Relaxed crystal structures

Pb2WO5 (Cc), relaxed in r2SCAN:
{"group": "Cc", "cell": {"a": 13.467, "b": 5.703, "c": 7.952, "beta": 127.44}, "sites": [["Pb", "4a", 0.165, 0.5095, 0.395], ["Pb", "4a", 0.8487, 0.4788, 0.7957], ["W", "4a", 0.0082, -0.0185, 0.0616], ["O", "4a", 0.0075, 0.1258, 0.3507], ["O", "4a", 0.0612, 0.2948, 0.0796], ["O", "4a", 0.9523, 0.707, 1.114], ["O", "4a", 0.1735, 0.8978, 0.2972], ["O", "4a", 0.8408, 0.1042, 0.8998]]}

(H3O)PbI3 (R3c), relaxed in r2SCAN:
{"group": "R3c", "cell": {"a": 8.54, "c": 21.651}, "sites": [["Pb", "6a", 0, 0, 0.006], ["O", "6a", 0, 0, 0.2983], ["H", "18b", 0.8872, -0.0015, 0.2835], ["I", "18b", 0.0431, 0.3392, 0.0887]]}

(H3O)PbI3 (Ama2), relaxed in r2SCAN:
{"group": "Ama2", "cell": {"a": 12.342, "b": 15.736, "c": 4.653}, "sites": [["Pb", "4a", 0, 0, 0.025], ["I", "4b", 0.25, 0.4378, 0.5284], ["I", "8c", 0.0411, 0.1404, 0.5066], ["O", "4b", 0.25, 0.2467, 0.2236], ["H", "4b", 0.25, 0.307, 0.3022], ["H", "8c", 0.1844, 0.2163, 0.3023]]}

(H3O)PbI3 (R3), relaxed in r2SCAN:
{"group": "R3", "cell": {"a": 8.455, "c": 22.723}, "sites": [["Pb", "3a", 0, 0, 0.156], ["Pb", "3a", 0, 0, 0.8235], ["I", "9b", 0.3281, 0.0371, 0.2512], ["I", "9b", 0.6711, 0.9567, 0.7489], ["O", "3a", 0, 0, 0.342], ["O", "3a", 0, 0, 0.6284], ["H", "9b", 0.1172, 0.0182, 0.3243], ["H", "9b", -0.0019, 0.1118, 0.6136]]}

(H3O)PbI3 (R3), relaxed in PBE:
{"group": "R3", "cell": {"a": 8.517, "c": 24.478}, "sites": [["Pb", "3a", 0, 0, 0.156], ["Pb", "3a", 0, 0, 0.8227], ["I", "9b", 0.3298, 0.0366, 0.247], ["I", "9b", 0.67, 0.9527, 0.7541], ["O", "3a", 0, 0, 0.3284], ["O", "3a", 0, 0, 0.6199], ["H", "9b", 0.1169, 0.0168, 0.311], ["H", "9b", 0.9981, 0.1123, 0.6057]]}

(H3O)PbI3 (R-3), relaxed in r2SCAN:
{"group": "R-3", "cell": {"a": 8.414, "c": 22.66}, "sites": [["Pb", "6c", 0, 0, 0.1664], ["I", "18f", 0.3307, 0.0441, 0.251], ["O", "6c", 0, 0, 0.6242], ["H", "18f", 0.9994, 0.1133, 0.6097]]}

(H3O)PbI3 (P63), relaxed in r2SCAN:
{"group": "P6_3", "cell": {"a": 8.269, "c": 8.029}, "sites": [["Pb", "2a", 0, 0, 0], ["I", "6c", 0.28, 0.9469, 0.2531], ["O", "2b", "2/3", "1/3", 0.3665], ["H", "6c", 0.5483, 0.2204, 0.3256]]}
